Relaxed structures from a DFT study of the aqueous cleavage of the Si-H bond of Si(SiH3)3-H (a cluster model of silicon) by HCl; 3 further explicit waters, its parts already together

They can include metastable forms and fragments. Learned potentials proposed many of the starting structures.

The reactants' complex (1 Cl, 17 H, 3 O and 4 Si atoms, singlet), relaxed in B3LYP-D4 in a continuum of water:
25
pbc="F F F"
Si 1.029 -1.647 -0.129
Si -1.278 -1.993 0.153
Si -1.944 -1.632 2.377
Si -2.537 -0.711 -1.36
H -1.547 -3.432 -0.161
Cl -0.711 1.328 0.91
O 0.417 2.186 -1.82
O 2.803 2.043 -1.074
O 2.306 1.779 1.371
H 1.679 -2.924 -0.545
H 1.316 -0.647 -1.187
H 1.682 -1.214 1.132
H -3.045 -0.639 2.473
H -0.814 -1.183 3.23
H -2.453 -2.908 2.959
H -3.517 0.166 -0.67
H -3.311 -1.615 -2.26
H -1.67 0.127 -2.228
H -0.046 1.906 -0.984
H 0.164 1.521 -2.481
H 1.824 2.081 -1.472
H 2.668 1.934 -0.032
H 3.227 1.23 -1.404
H 2.438 2.607 1.859
H 1.321 1.638 1.343

The products' complex (1 Cl, 17 H, 3 O and 4 Si atoms, singlet), relaxed in B3LYP-D4 in a continuum of water:
25
pbc="F F F"
Si -1.82 -1.85 -0.217
Si 0.248 -0.777 -0.401
Si 1.922 -1.29 1.149
Si 0.873 0.153 -2.453
H -2.524 0.599 -2.512
Cl 0.98 -2.968 -1.479
O -0.327 0.873 0.384
O -1.338 0.476 2.757
O 1.599 2.634 0.361
H -1.689 -3.067 0.626
H -2.851 -0.974 0.407
H -2.315 -2.25 -1.559
H 3.246 -1.383 0.481
H 2.023 -0.244 2.208
H 1.638 -2.584 1.822
H 0.091 -0.458 -3.556
H 0.645 1.625 -2.491
H 2.319 -0.088 -2.701
H -0.728 0.793 1.308
H -0.892 0.969 3.465
H 0.372 1.602 0.413
H -2.275 0.721 2.832
H -2.446 1.103 -1.947
H 1.394 3.44 -0.14
H 1.859 2.946 1.243
